Relaxed point defects in Nb4Pt5Sn5 (I-4)

Each is one defect in a periodic cell, named by the atoms that it adds and removes. Nearby atoms may have rearranged, and its site needn't be the most stable one. Unless it was free, the lattice is the bulk crystal's, which may come from another functional.

One interstitial He atom (HeNb4Pt5Sn5), relaxed in r2SCAN with the lattice free:
15
Lattice="0 0 -6.2463 -4.9352 -4.9352 -3.1232 0 9.8705 6.2463" pbc="T T T"
Nb -4.032 -2.063 -6.181
Pt -2.202 -1.164 -4.483
Nb -3.037 0.885 -3.106
Sn -2.22 3.982 -3.145
Sn -4.147 -2.239 -3.019
Pt -1.145 2.038 -1.681
Pt -2.879 5.916 -1.36
Sn -2.861 0.77 -0.022
Nb -2.044 3.867 0.017
He -0.073 9.779 0.041
Sn -0.934 6.991 0.105
Pt -3.936 2.715 1.442
Pt -0.073 4.844 1.603
Nb -1.049 6.815 3.188
Sn -0.073 9.779 3.164
